Relaxed structures from a DFT study of Bi at the coincidence interface of Cu(111) with Al-terminated α-Al2O3(0001)

They can include metastable forms and reference structures, such as a clean host or a free molecule. Learned potentials proposed many of the starting structures, and made any amorphous part.

A periodic cell (BiCu107), relaxed in r2SCAN:
108
Lattice="10.727 0 0 0 10.727 0 0 0 10.727" pbc="T T T"
Cu 3.557 0 0
Bi 7.149 -0.001 0
Cu 1.788 1.795 0.002
Cu 5.267 1.887 0
Cu 9.035 1.883 -0.001
Cu 0.029 3.605 0.001
Cu 3.545 3.607 0.001
Cu 7.153 3.598 0.001
Cu 1.786 5.364 0
Cu 5.356 5.364 0.001
Cu 8.947 5.364 -0.001
Cu 0.029 7.122 -0.001
Cu 3.545 7.12 0
Cu 7.149 7.129 -0.001
Cu 5.266 8.84 0.002
Cu 9.033 8.842 -0.001
Cu 0.022 10.725 0
Cu 0.024 1.802 1.805
Cu 3.552 1.806 1.806
Cu 1.785 3.586 1.798
Cu 5.348 3.603 1.805
Cu 8.957 3.6 1.805
Cu 0.009 5.364 1.797
Cu 3.565 5.364 1.799
Cu 7.153 5.365 1.797
Cu 1.787 7.141 1.799
Cu 5.347 7.125 1.807
Cu 8.955 7.128 1.804
Cu 0.025 8.922 1.803
Cu 3.552 8.92 1.808
Cu 1.79 10.725 1.797
Cu 7.15 1.883 1.885
Cu 7.149 8.842 1.885
Cu 5.266 10.725 1.887
Cu 9.034 10.725 1.884
Cu 3.546 -0.001 3.609
Cu 1.787 1.799 3.586
Cu 5.347 1.805 3.599
Cu 8.955 1.802 3.6
Cu 0.008 3.585 3.584
Cu 3.564 3.587 3.585
Cu 7.152 3.605 3.606
Cu 1.785 5.364 3.582
Cu 5.353 5.364 3.587
Cu 8.949 5.365 3.586
Cu 0.008 7.143 3.585
Cu 3.564 7.139 3.587
Cu 7.152 7.122 3.607
Cu 1.787 8.927 3.587
Cu 5.346 8.92 3.603
Cu 8.954 8.922 3.6
Cu 0.029 10.726 3.606
Cu 7.151 10.725 3.597
Cu 1.786 0 5.364
Cu 5.356 0.001 5.363
Cu 8.945 -0.001 5.363
Cu 0.009 1.799 5.363
Cu 3.565 1.8 5.363
Cu 7.153 1.795 5.363
Cu 1.787 3.583 5.363
Cu 5.352 3.585 5.363
Cu 8.95 3.585 5.363
Cu 0.006 5.364 5.364
Cu 3.567 5.362 5.364
Cu 7.152 5.363 5.364
Cu 1.786 7.143 5.364
Cu 5.352 7.14 5.365
Cu 8.95 7.142 5.365
Cu 0.009 8.928 5.365
Cu 3.564 8.927 5.364
Cu 7.15 8.932 5.364
Cu 0.028 0 7.121
Cu 3.545 0.001 7.12
Cu 7.15 0.003 7.129
Cu 1.787 1.799 7.141
Cu 5.347 1.806 7.127
Cu 8.955 1.805 7.126
Cu 0.009 3.586 7.142
Cu 3.566 3.585 7.142
Cu 7.151 3.604 7.12
Cu 1.787 5.363 7.145
Cu 5.353 5.361 7.141
Cu 8.949 5.362 7.142
Cu 0.009 7.141 7.143
Cu 3.566 7.14 7.142
Cu 7.15 7.121 7.12
Cu 1.787 8.928 7.141
Cu 5.346 8.924 7.124
Cu 8.954 8.923 7.128
Cu 5.267 0.001 8.841
Cu 9.034 0.001 8.842
Cu 7.151 1.885 8.843
Cu 7.149 8.844 8.841
Cu 1.788 0.001 8.931
Cu 0.024 1.804 8.921
Cu 3.55 1.806 8.923
Cu 1.786 3.586 8.929
Cu 5.347 3.6 8.923
Cu 8.956 3.599 8.922
Cu 0.008 5.364 8.929
Cu 3.565 5.362 8.929
Cu 7.151 5.362 8.93
Cu 1.789 7.141 8.928
Cu 5.346 7.125 8.921
Cu 8.953 7.127 8.922
Cu 0.024 8.922 8.922
Cu 3.553 8.923 8.92
Cu 1.79 8.931 10.726

A periodic cell (BiCu108), relaxed in r2SCAN:
109
Lattice="10.727 0 0 0 10.727 0 0 0 10.727" pbc="T T T"
Cu 0.066 7.178 0.068
Cu 3.505 7.178 0.067
Bi 1.786 0.118 1.786
Cu 5.447 0.115 1.787
Cu 8.854 0.116 1.787
Cu 7.149 1.835 1.787
Cu 3.695 1.953 1.784
Cu 10.605 1.954 1.788
Cu 5.485 3.588 1.786
Cu 8.812 3.586 1.786
Cu 1.788 3.657 1.786
Cu 10.462 5.25 1.786
Cu 3.832 5.254 1.785
Cu 7.15 5.409 1.786
Cu 1.781 6.132 1.786
Cu 5.412 7.167 1.786
Cu 8.888 7.166 1.786
Cu 1.79 8.226 1.786
Cu 3.91 9.046 1.787
Cu 7.15 8.988 1.786
Cu 10.394 9.043 1.789
Cu 0.067 7.178 3.506
Cu 3.505 7.178 3.504
Cu 7.151 0.049 3.609
Cu 5.404 1.85 3.616
Cu 8.895 1.852 3.617
Cu 3.627 3.618 3.627
Cu 7.148 3.635 3.618
Cu 10.673 3.619 3.629
Cu 5.397 5.418 3.615
Cu 8.902 5.417 3.618
Cu 7.151 7.192 3.591
Cu 5.417 8.972 3.63
Cu 8.885 8.972 3.632
Cu 3.685 0.07 3.687
Cu 10.614 0.07 3.689
Cu 1.785 1.952 3.697
Cu 1.787 5.253 3.835
Cu 1.785 9.044 3.908
Cu 5.405 0.047 5.406
Cu 8.895 0.047 5.407
Cu 1.786 0.114 5.448
Cu 7.149 1.847 5.391
Cu 3.615 1.85 5.406
Cu 10.684 1.851 5.406
Cu 5.388 3.639 5.389
Cu 8.91 3.639 5.39
Cu 3.617 5.419 5.399
Cu 7.149 5.427 5.383
Cu 10.682 5.418 5.399
Cu 1.787 7.168 5.413
Cu 5.358 7.191 5.357
Cu 8.941 7.189 5.359
Cu 3.629 8.973 5.415
Cu 7.151 8.964 5.39
Cu 10.67 8.971 5.418
Cu 1.787 3.587 5.487
Cu 3.607 0.049 7.149
Cu 7.149 0.041 7.149
Cu 1.788 1.835 7.149
Cu 5.39 1.847 7.149
Cu 8.91 1.846 7.149
Cu 3.619 3.635 7.149
Cu 7.15 3.642 7.15
Cu 3.591 7.193 7.15
Cu 5.39 8.964 7.15
Cu 10.693 0.05 7.15
Cu 10.681 3.635 7.15
Cu 1.786 5.41 7.15
Cu 5.384 5.428 7.15
Cu 8.916 5.428 7.15
Cu 7.15 7.192 7.15
Cu 10.709 7.193 7.151
Cu 1.785 8.989 7.15
Cu 8.91 8.965 7.15
Cu 1.786 3.586 8.812
Cu 5.404 0.046 8.892
Cu 8.894 0.047 8.894
Cu 1.787 0.117 8.853
Cu 7.149 1.846 8.909
Cu 3.616 1.852 8.892
Cu 10.685 1.851 8.894
Cu 5.39 3.639 8.909
Cu 8.91 3.637 8.91
Cu 3.618 5.417 8.9
Cu 7.15 5.428 8.916
Cu 10.683 5.416 8.902
Cu 1.786 7.168 8.888
Cu 5.359 7.19 8.941
Cu 8.943 7.19 8.943
Cu 3.63 8.972 8.884
Cu 7.151 8.965 8.909
Cu 10.669 8.974 8.883
Cu 1.786 9.046 10.391
Cu 1.787 5.251 10.465
Cu 3.686 0.069 10.612
Cu 10.614 0.071 10.613
Cu 1.788 1.953 10.604
Cu 7.15 0.05 10.691
Cu 5.404 1.851 10.681
Cu 8.894 1.851 10.684
Cu 3.628 3.618 10.67
Cu 7.149 3.635 10.681
Cu 10.673 3.616 10.672
Cu 5.397 5.418 10.682
Cu 8.901 5.416 10.682
Cu 7.151 7.193 10.709
Cu 5.417 8.972 10.669
Cu 8.886 8.974 10.67

A periodic cell (Al32BiCu94O48), relaxed in r2SCAN with the first 29 atoms held:
175
Lattice="8.8491 2.1896 0 -6.3208 6.5688 0 0 0 25.072" pbc="T T T"
O 0.329 1.472 20.946
O -5.209 5.547 20.946
O 1.09 8.306 20.946
O -2.054 2.278 20.986
O 4.766 2.576 20.965
O 2.378 3.343 20.965
O -0.176 3.919 20.971
O -2.837 4.761 20.971
O 4.236 5.027 20.965
O 1.584 5.838 20.986
O -0.777 6.645 20.971
O -3.319 7.209 20.986
Al 1.89 1.812 21.514
Al 6.335 2.918 21.514
Al -1.263 5.108 21.515
Al 3.155 6.215 21.514
Cu -2.489 2.88 23.58
Cu 0.013 2.957 23.582
Cu -3.765 5.079 23.582
Cu 1.279 5.161 23.58
Cu -2.58 7.284 23.58
Cu -0.038 7.289 23.582
Cu 2.517 2.939 23.73
Cu 5.046 2.898 23.73
Cu 3.817 5.109 23.73
Cu 1.235 0.764 23.788
Cu 7.571 2.875 23.788
Cu 2.574 7.307 23.788
Cu -1.263 5.108 23.91
Cu -1.25 2.213 0.639
Cu -3.776 6.541 0.639
Cu 1.236 6.564 0.639
Cu 1.248 2.204 0.68
Cu 3.777 2.181 0.654
Cu 6.314 2.163 0.679
Cu -2.559 4.339 0.676
Cu 0.049 4.369 0.676
Cu 2.533 4.392 0.654
Cu 5.071 4.365 0.654
Cu -1.281 6.612 0.676
Cu 3.817 6.572 0.68
Cu 2.529 8.755 0.721
Cu 2.522 1.447 2.703
Cu -0.003 1.459 2.728
Cu 5.049 1.464 2.73
Cu -1.262 3.648 2.706
Cu 1.275 3.643 2.729
Cu 3.791 3.643 2.71
Cu 6.327 3.641 2.704
Cu -5.052 5.83 2.728
Cu -2.526 5.826 2.706
Cu -0.009 5.832 2.706
Cu 2.524 5.839 2.703
Cu 5.049 5.821 2.729
Cu 1.258 8.018 2.727
Cu 1.264 0.722 4.776
Cu -2.528 2.91 4.766
Cu -0.009 2.912 4.769
Cu 2.527 2.911 4.775
Cu 5.052 2.914 4.775
Cu 7.58 2.913 4.777
Cu -3.792 5.105 4.77
Cu -1.267 5.102 4.772
Cu 1.261 5.105 4.767
Cu 3.788 5.099 4.775
Cu -2.535 7.289 4.766
Cu -0.001 7.286 4.769
Cu 2.525 7.288 4.777
Cu -1.278 2.175 6.843
Cu 1.253 2.184 6.822
Cu 3.772 2.176 6.831
Cu 6.312 2.171 6.824
Cu -2.537 4.372 6.819
Cu -0.008 4.362 6.818
Cu 2.529 4.381 6.832
Cu 5.06 4.356 6.832
Cu -3.796 6.566 6.843
Cu -1.265 6.558 6.819
Cu 1.264 6.551 6.842
Cu 3.794 6.559 6.823
Cu 2.522 8.747 6.817
Cu -0.007 1.423 8.866
Cu 2.486 1.453 8.933
Cu 5.009 1.454 8.855
Cu -1.294 3.638 8.876
Cu 3.787 3.636 8.873
Cu 6.328 3.604 8.934
Cu 1.285 3.669 8.856
Cu -5.081 5.837 8.867
Cu -2.52 5.845 8.877
Cu 0.003 5.803 8.875
Cu 5.065 5.788 8.857
Cu 2.544 5.853 8.932
Cu 1.277 8.026 8.866
Cu 0.105 2.864 10.779
Cu -3.889 5.019 10.784
Cu -0.028 7.399 10.78
Cu 2.511 2.943 10.961
Cu 5.023 2.875 10.959
Cu 3.824 5.087 10.956
Cu 1.226 0.69 11.062
Cu -2.589 2.781 11.081
Cu 7.615 2.89 11.065
Cu 1.39 5.111 11.081
Cu 2.516 7.323 11.055
Cu -2.615 7.392 11.075
Bi -1.271 5.094 11.457
Cu -0.799 2.376 12.835
Cu -3.855 6.062 12.836
Cu 0.861 6.874 12.834
Cu 3.791 3.644 12.861
Al 2.53 8.755 13.647
Al 4.433 1.125 13.676
Al 1.289 4.354 13.677
Al 5.657 5.46 13.678
O 0.755 2.845 14.312
O -4.231 4.488 14.312
O -0.315 7.985 14.312
O -1.062 1.154 14.389
O 3.356 2.28 14.369
O -1.629 3.611 14.351
O 5.195 3.951 14.37
O 2.828 4.708 14.369
O 0.214 5.537 14.35
O -2.375 6.17 14.35
O -4.786 6.907 14.389
O 2.058 7.256 14.387
Al 1.884 1.837 15.309
Al 6.315 2.898 15.31
Al -1.264 5.106 15.3
Al 3.18 6.205 15.309
Al -0.64 2.551 15.633
Al -3.788 5.845 15.633
Al 0.638 6.924 15.632
Al 3.793 3.647 15.651
O -0.283 4.084 16.546
O -2.64 4.769 16.546
O -0.869 6.468 16.546
O 2.878 0.807 16.555
O 0.517 1.49 16.555
O 7.299 1.888 16.555
O 4.944 2.57 16.554
O 2.284 3.189 16.553
O 6.71 4.275 16.555
O 4.151 5.183 16.553
O 1.791 5.859 16.554
O 3.563 7.562 16.555
Al -3.156 3.283 17.47
Al 1.262 4.381 17.47
Al -1.897 7.658 17.47
Al 2.529 8.756 17.459
Al 1.897 1.825 17.914
Al 6.32 2.916 17.914
Al -1.263 5.107 17.911
Al 3.163 6.202 17.914
O -0.975 1.038 18.761
O 3.451 2.13 18.77
O 0.852 3.018 18.764
O -1.775 3.611 18.768
O 5.279 4.11 18.77
O -4.131 4.32 18.764
O 2.65 4.704 18.77
O 0.289 5.413 18.768
O -2.304 6.299 18.768
O -4.932 6.893 18.761
O 2.118 7.392 18.761
O -0.511 7.984 18.764
Al -0.634 2.554 19.803
Al 3.793 3.648 19.813
Al -3.79 5.84 19.804
Al 0.635 6.93 19.804
Al 4.432 1.1 20.042
Al 1.266 4.369 20.042
Al 5.681 5.476 20.042
Al -6.32 6.568 20.026

A periodic cell (Al32BiCu94O48), relaxed in r2SCAN with the first 29 atoms held:
175
Lattice="8.8491 2.1896 0 -6.3208 6.5688 0 0 0 25.072" pbc="T T T"
O 0.329 1.472 20.946
O -5.209 5.547 20.946
O 1.09 8.306 20.946
O -2.054 2.278 20.986
O 4.766 2.576 20.965
O 2.378 3.343 20.965
O -0.176 3.919 20.971
O -2.837 4.761 20.971
O 4.236 5.027 20.965
O 1.584 5.838 20.986
O -0.777 6.645 20.971
O -3.319 7.209 20.986
Al 1.89 1.812 21.514
Al 6.335 2.918 21.514
Al -1.263 5.108 21.515
Al 3.155 6.215 21.514
Cu -2.489 2.88 23.58
Cu 0.013 2.957 23.582
Cu -3.765 5.079 23.582
Cu 1.279 5.161 23.58
Cu -2.58 7.284 23.58
Cu -0.038 7.289 23.582
Cu 2.517 2.939 23.73
Cu 5.046 2.898 23.73
Cu 3.817 5.109 23.73
Cu 1.235 0.764 23.788
Cu 7.571 2.875 23.788
Cu 2.574 7.307 23.788
Cu -1.263 5.108 23.91
Cu -1.279 2.185 0.643
Cu 3.75 2.151 0.647
Cu -3.804 6.51 0.637
Cu 1.207 6.537 0.632
Cu 6.288 2.134 0.675
Cu 1.218 2.179 0.68
Cu -2.585 4.309 0.67
Cu 0.018 4.338 0.68
Cu 5.04 4.337 0.656
Cu 2.502 4.368 0.651
Cu 3.787 6.542 0.685
Cu -1.31 6.583 0.682
Cu 2.504 8.729 0.724
Cu -0.055 1.407 2.733
Cu 2.469 1.39 2.696
Cu 4.992 1.411 2.725
Cu -1.314 3.592 2.712
Cu 1.22 3.588 2.728
Cu 3.733 3.588 2.701
Cu 6.275 3.588 2.7
Cu -5.102 5.774 2.733
Cu -2.58 5.769 2.706
Cu -0.061 5.778 2.706
Cu 2.467 5.788 2.702
Cu 4.997 5.766 2.729
Cu 1.204 7.966 2.722
Cu 1.185 0.644 4.779
Cu -2.603 2.831 4.771
Cu -0.082 2.836 4.782
Cu 2.445 2.827 4.767
Cu 4.972 2.839 4.757
Cu 7.502 2.841 4.778
Cu -3.865 5.018 4.779
Cu -1.342 5.017 4.777
Cu 1.178 5.022 4.764
Cu 3.702 5.018 4.767
Cu -2.615 7.203 4.758
Cu -0.085 7.21 4.757
Cu 2.443 7.216 4.773
Cu 1.156 2.077 6.84
Cu 3.676 2.067 6.802
Cu 6.206 2.076 6.801
Cu -2.626 4.259 6.844
Cu -0.113 4.255 6.849
Cu 2.407 4.262 6.824
Cu 4.951 4.258 6.812
Cu -1.372 6.449 6.813
Cu 1.145 6.443 6.813
Cu -3.902 6.452 6.839
Cu 3.68 6.455 6.811
Cu 2.419 8.654 6.829
Cu -1.368 2.083 6.859
Cu 4.903 1.32 8.831
Cu 3.652 3.504 8.831
Cu 4.926 5.675 8.843
Cu 1.129 7.867 8.819
Cu -0.107 1.328 8.916
Cu 2.392 1.319 8.906
Cu 1.118 3.521 8.92
Cu 6.201 3.499 8.887
Cu -5.204 5.698 8.875
Cu -2.653 5.713 8.876
Cu -0.148 5.673 8.892
Cu 2.377 5.703 8.873
Cu -1.411 3.504 8.976
Cu -3.942 4.869 10.827
Cu -0.241 7.157 10.828
Cu 7.476 2.609 10.859
Cu 4.864 2.725 10.876
Cu 2.421 2.786 10.922
Cu 3.608 4.966 10.858
Cu 1.167 0.459 11.048
Cu -1.512 5.038 11.024
Cu 2.412 7.131 10.963
Cu -2.689 7.172 11.017
Cu 6.027 4.906 11.086
Cu 1.132 5.042 11.077
Bi -0.189 2.741 11.586
Cu 6.259 3.049 12.775
Cu 3.722 3.647 12.81
Cu -3.762 5.985 12.842
Cu 0.869 6.845 12.81
Al 4.422 1.101 13.631
Al 0.033 0.024 13.661
Al -3.113 3.341 13.675
Al 1.267 4.393 13.746
O -1.101 1.16 14.306
O 0.802 2.866 14.346
O -1.577 3.662 14.345
O -4.214 4.502 14.319
O 2.85 4.726 14.348
O -0.341 8.045 14.313
O 3.39 2.295 14.354
O 5.246 4.003 14.386
O 0.215 5.604 14.37
O -2.37 6.184 14.368
O -4.752 6.925 14.367
O 2.064 7.277 14.369
Al 1.91 1.851 15.307
Al -1.256 5.123 15.307
Al 3.194 6.221 15.299
Al 6.345 2.929 15.385
Al -0.621 2.583 15.536
Al 3.806 3.659 15.641
Al -3.777 5.86 15.639
Al 0.651 6.939 15.639
O 0.517 1.498 16.524
O -0.269 4.1 16.541
O 4.166 5.195 16.543
O 1.806 5.868 16.546
O -0.859 6.492 16.549
O 3.569 7.576 16.547
O 2.889 0.823 16.555
O 7.311 1.894 16.564
O 4.956 2.593 16.568
O 2.308 3.201 16.558
O 6.747 4.295 16.555
O -2.632 4.788 16.559
Al 0.016 0.018 17.457
Al 4.432 1.102 17.476
Al -3.139 3.294 17.465
Al 1.268 4.386 17.465
Al 1.902 1.837 17.907
Al 6.33 2.928 17.941
Al -1.255 5.113 17.909
Al 3.17 6.209 17.911
O -0.965 1.044 18.764
O 3.455 2.135 18.772
O 0.856 3.023 18.76
O -1.77 3.618 18.772
O 5.284 4.12 18.772
O -4.126 4.326 18.762
O 2.655 4.711 18.769
O 0.296 5.42 18.767
O -2.297 6.306 18.771
O -4.926 6.902 18.756
O 2.123 7.399 18.758
O -0.505 7.992 18.77
Al -0.631 2.558 19.805
Al 3.794 3.651 19.815
Al -3.787 5.843 19.802
Al 0.639 6.931 19.805
Al 0.003 0 20.027
Al 4.433 1.1 20.045
Al -3.166 3.29 20.043
Al 1.268 4.371 20.04

A periodic cell (Al32Cu95O48), relaxed in r2SCAN with the first 29 atoms held:
175
Lattice="8.8491 2.1896 0 -6.3208 6.5688 0 0 0 25.072" pbc="T T T"
O 0.329 1.472 20.946
O -5.209 5.547 20.946
O 1.09 8.306 20.946
O -2.054 2.278 20.986
O 4.766 2.576 20.965
O 2.378 3.343 20.965
O -0.176 3.919 20.971
O -2.837 4.761 20.971
O 4.236 5.027 20.965
O 1.584 5.838 20.986
O -0.777 6.645 20.971
O -3.319 7.209 20.986
Al 1.89 1.812 21.514
Al 6.335 2.918 21.514
Al -1.263 5.108 21.515
Al 3.155 6.215 21.514
Cu -2.489 2.88 23.58
Cu 0.013 2.957 23.582
Cu -3.765 5.079 23.582
Cu 1.279 5.161 23.58
Cu -2.58 7.284 23.58
Cu -0.038 7.289 23.582
Cu 2.517 2.939 23.73
Cu 5.046 2.898 23.73
Cu 3.817 5.109 23.73
Cu 1.235 0.764 23.788
Cu 7.571 2.875 23.788
Cu 2.574 7.307 23.788
Cu -1.263 5.108 23.91
Cu -1.262 2.19 0.649
Cu -3.789 6.518 0.644
Cu 1.224 6.542 0.643
Cu 6.303 2.14 0.681
Cu 1.235 2.183 0.688
Cu 3.765 2.157 0.655
Cu -2.569 4.315 0.681
Cu 0.033 4.344 0.686
Cu 5.056 4.343 0.662
Cu 2.518 4.372 0.66
Cu 3.803 6.549 0.691
Cu -1.294 6.588 0.688
Cu 2.518 8.735 0.731
Cu -0.025 1.417 2.749
Cu 2.498 1.401 2.713
Cu 5.022 1.421 2.736
Cu -1.286 3.601 2.728
Cu 1.249 3.599 2.743
Cu 3.764 3.599 2.716
Cu 6.305 3.598 2.712
Cu -5.074 5.786 2.745
Cu -2.551 5.779 2.72
Cu -0.033 5.788 2.72
Cu 2.497 5.797 2.717
Cu 5.025 5.776 2.745
Cu 1.233 7.977 2.736
Cu 1.229 0.659 4.805
Cu -2.565 2.842 4.793
Cu -0.041 2.849 4.804
Cu 2.487 2.846 4.792
Cu 5.015 2.852 4.777
Cu 7.545 2.853 4.801
Cu -3.826 5.035 4.798
Cu -1.303 5.03 4.801
Cu 1.217 5.037 4.787
Cu 3.742 5.032 4.79
Cu -2.574 7.22 4.779
Cu -0.044 7.224 4.777
Cu 2.484 7.232 4.793
Cu 3.727 2.092 6.83
Cu 6.262 2.095 6.827
Cu 4.998 4.275 6.841
Cu -1.319 6.471 6.837
Cu 1.201 6.471 6.842
Cu 3.732 6.476 6.836
Cu -1.316 2.102 6.889
Cu 1.212 2.101 6.871
Cu -2.58 4.278 6.866
Cu -0.062 4.275 6.878
Cu 2.457 4.289 6.862
Cu -3.844 6.475 6.874
Cu 2.478 8.674 6.86
Cu 2.456 1.342 8.949
Cu 4.96 1.346 8.858
Cu -0.036 1.352 8.942
Cu 3.696 3.523 8.88
Cu 6.256 3.513 8.917
Cu -5.127 5.714 8.917
Cu -2.573 5.73 8.915
Cu -0.079 5.701 8.914
Cu 2.443 5.737 8.921
Cu 4.983 5.688 8.87
Cu 1.197 7.904 8.865
Cu -1.354 3.53 8.996
Cu 1.175 3.54 8.96
Cu -0.161 7.197 10.838
Cu 7.607 2.73 10.905
Cu 4.91 2.753 10.914
Cu -3.826 4.873 10.857
Cu 3.698 4.987 10.907
Cu 2.39 2.802 11.003
Cu -2.62 7.168 11.049
Cu 2.477 7.171 11.015
Cu 1.208 0.547 11.064
Cu -0.089 2.777 11.06
Cu 6.219 4.919 11.074
Cu -1.357 4.974 11.085
Cu 1.163 4.985 11.087
Cu 6.337 3.115 12.777
Cu 3.732 3.641 12.84
Cu 0.896 6.78 12.818
Cu -3.789 6.007 12.854
Al 0.027 0.066 13.632
Al 4.427 1.097 13.638
Al -3.09 3.346 13.657
Al 1.216 4.327 13.665
O 0.789 2.827 14.332
O 7.728 3.353 14.309
O -1.573 3.668 14.347
O -4.216 4.491 14.295
O 2.803 4.711 14.321
O 2.069 7.298 14.345
O -0.336 8.043 14.301
O 3.391 2.287 14.358
O 5.233 4.01 14.368
O 0.225 5.585 14.353
O -2.373 6.179 14.365
O -4.759 6.916 14.37
Al 1.901 1.847 15.303
Al -1.252 5.123 15.302
Al 3.18 6.213 15.265
Al 6.33 2.927 15.381
Al -0.623 2.581 15.521
Al 3.789 3.659 15.633
Al -3.782 5.852 15.636
Al 0.652 6.939 15.62
O 0.511 1.495 16.524
O -0.273 4.098 16.539
O 4.16 5.194 16.525
O 1.802 5.868 16.532
O -0.859 6.492 16.539
O 3.562 7.569 16.536
O 2.884 0.818 16.553
O 7.304 1.892 16.558
O 4.946 2.595 16.561
O 2.301 3.197 16.556
O 6.74 4.293 16.55
O -2.635 4.787 16.556
Al 0.011 0.014 17.448
Al 4.429 1.099 17.469
Al -3.146 3.292 17.456
Al 1.264 4.387 17.455
Al 1.898 1.835 17.903
Al 6.328 2.928 17.935
Al -1.257 5.11 17.903
Al 3.166 6.209 17.895
O -0.968 1.043 18.763
O 3.452 2.133 18.771
O 0.855 3.023 18.76
O -1.773 3.616 18.77
O 5.281 4.119 18.768
O -4.13 4.324 18.756
O 2.653 4.712 18.763
O 0.294 5.419 18.764
O -2.297 6.304 18.768
O -4.929 6.9 18.754
O 2.121 7.397 18.754
O -0.508 7.992 18.767
Al -0.632 2.558 19.801
Al 3.792 3.651 19.809
Al -3.788 5.842 19.797
Al 0.638 6.931 19.8
Al 4.432 1.1 20.041
Al 1.268 4.371 20.035
Al 5.682 5.479 20.038
Al -6.318 6.568 20.022

A periodic cell (Al32BiCu95O48), relaxed in r2SCAN with the first 29 atoms held:
176
Lattice="8.8491 2.1896 0 -6.3208 6.5688 0 0 0 25.072" pbc="T T T"
O 0.329 1.472 20.946
O -5.209 5.547 20.946
O 1.09 8.306 20.946
O -2.054 2.278 20.986
O 4.766 2.576 20.965
O 2.378 3.343 20.965
O -0.176 3.919 20.971
O -2.837 4.761 20.971
O 4.236 5.027 20.965
O 1.584 5.838 20.986
O -0.777 6.645 20.971
O -3.319 7.209 20.986
Al 1.89 1.812 21.514
Al 6.335 2.918 21.514
Al -1.263 5.108 21.515
Al 3.155 6.215 21.514
Cu -2.489 2.88 23.58
Cu 0.013 2.957 23.582
Cu -3.765 5.079 23.582
Cu 1.279 5.161 23.58
Cu -2.58 7.284 23.58
Cu -0.038 7.289 23.582
Cu 2.517 2.939 23.73
Cu 5.046 2.898 23.73
Cu 3.817 5.109 23.73
Cu 1.235 0.764 23.788
Cu 7.571 2.875 23.788
Cu 2.574 7.307 23.788
Cu -1.263 5.108 23.91
Cu -1.248 2.221 0.627
Cu 3.777 2.189 0.644
Cu 2.533 4.4 0.643
Cu 5.073 4.374 0.642
Cu -3.775 6.547 0.631
Cu 1.234 6.572 0.629
Cu 0.002 0.003 0.713
Cu 1.249 2.211 0.67
Cu 6.315 2.17 0.671
Cu -2.559 4.346 0.668
Cu 0.052 4.376 0.666
Cu -1.282 6.62 0.664
Cu 3.818 6.579 0.672
Cu 0 1.474 2.708
Cu 2.525 1.46 2.683
Cu 5.049 1.477 2.709
Cu -1.258 3.662 2.688
Cu 1.278 3.658 2.707
Cu 3.794 3.659 2.686
Cu 6.331 3.657 2.681
Cu -5.05 5.843 2.712
Cu -2.527 5.839 2.691
Cu -0.011 5.846 2.686
Cu 5.05 5.836 2.712
Cu 2.522 5.854 2.684
Cu 1.259 8.031 2.71
Cu 1.27 0.742 4.747
Cu -2.523 2.933 4.736
Cu -0.001 2.935 4.742
Cu 2.534 2.934 4.737
Cu 5.057 2.937 4.737
Cu 7.585 2.935 4.744
Cu -1.268 5.119 4.748
Cu 1.256 5.125 4.736
Cu 3.788 5.124 4.743
Cu -2.533 7.307 4.741
Cu -0.002 7.304 4.739
Cu -3.79 5.125 4.753
Cu 2.526 7.306 4.753
Cu 0.002 0.014 6.775
Cu -1.266 2.208 6.795
Cu 1.274 2.214 6.779
Cu 3.781 2.203 6.78
Cu 6.318 2.196 6.769
Cu -2.535 4.394 6.8
Cu -0.013 4.39 6.794
Cu 2.522 4.415 6.777
Cu 5.062 4.391 6.779
Cu -3.792 6.592 6.82
Cu -1.265 6.575 6.786
Cu 1.259 6.574 6.806
Cu 3.794 6.586 6.802
Cu 0.031 1.472 8.792
Cu 5.026 1.469 8.79
Cu 6.333 3.65 8.835
Cu 1.282 3.706 8.805
Cu 3.763 3.685 8.781
Cu 5.064 5.808 8.836
Cu -5.075 5.871 8.843
Cu 1.279 8.055 8.805
Cu 2.519 1.485 8.9
Cu -1.297 3.663 8.861
Cu 0.001 5.845 8.864
Cu -2.518 5.871 8.854
Cu 2.537 5.89 8.889
Cu 0.117 2.906 10.742
Cu 4.938 2.937 10.747
Cu 7.71 2.972 10.843
Cu -3.876 5.033 10.758
Cu -0.011 7.472 10.779
Cu 2.497 2.967 10.907
Cu 3.793 5.128 10.925
Cu 1.273 0.725 11.03
Cu 1.38 5.12 11.014
Cu 2.537 7.358 11.004
Cu -2.616 2.766 11.125
Cu -2.594 7.418 11.08
Bi -1.272 5.113 11.425
Cu 6.266 2.634 12.64
Cu -0.758 2.343 12.804
Cu 3.816 3.617 12.807
Cu -3.876 6.057 12.815
Cu 0.975 6.779 12.773
Al -6.3 6.551 13.649
Al 4.387 1.091 13.694
Al 1.289 4.346 13.668
Al 5.668 5.471 13.677
O 0.75 2.836 14.307
O -4.236 4.482 14.316
O 0.214 5.545 14.343
O -0.358 8.019 14.349
O -1.07 1.123 14.409
O 3.35 2.281 14.379
O -1.621 3.599 14.362
O 5.221 3.951 14.39
O 2.835 4.7 14.355
O -2.382 6.143 14.366
O -4.779 6.902 14.396
O 2.047 7.253 14.392
Al 1.88 1.833 15.315
Al -1.258 5.098 15.304
Al 3.179 6.195 15.307
Al 6.314 2.909 15.395
Al -0.638 2.556 15.633
Al 3.784 3.642 15.646
Al -3.788 5.835 15.64
Al 0.643 6.916 15.634
O -0.278 4.085 16.548
O -0.868 6.47 16.542
O 2.877 0.804 16.559
O 0.513 1.486 16.555
O 7.294 1.877 16.576
O 4.935 2.579 16.58
O 2.279 3.186 16.554
O 6.721 4.276 16.579
O -2.637 4.763 16.554
O 4.153 5.177 16.551
O 1.793 5.852 16.553
O 3.559 7.557 16.556
Al -3.159 3.284 17.479
Al 1.263 4.378 17.476
Al -1.899 7.654 17.478
Al 2.531 8.753 17.468
Al 1.897 1.824 17.919
Al -1.264 5.105 17.915
Al 3.162 6.2 17.916
Al 6.319 2.914 17.952
O -0.972 1.036 18.769
O 3.449 2.128 18.775
O 0.851 3.017 18.765
O -1.775 3.61 18.773
O 5.277 4.113 18.78
O -4.132 4.319 18.764
O 2.65 4.702 18.77
O 0.29 5.412 18.768
O -2.304 6.298 18.77
O -4.932 6.891 18.761
O 2.118 7.39 18.764
O -0.513 7.979 18.772
Al -0.634 2.554 19.81
Al 3.791 3.648 19.82
Al -3.79 5.84 19.807
Al 0.636 6.927 19.81
Al 4.432 1.099 20.048
Al 1.266 4.369 20.045
Al 5.681 5.477 20.048
Al -6.319 6.567 20.032
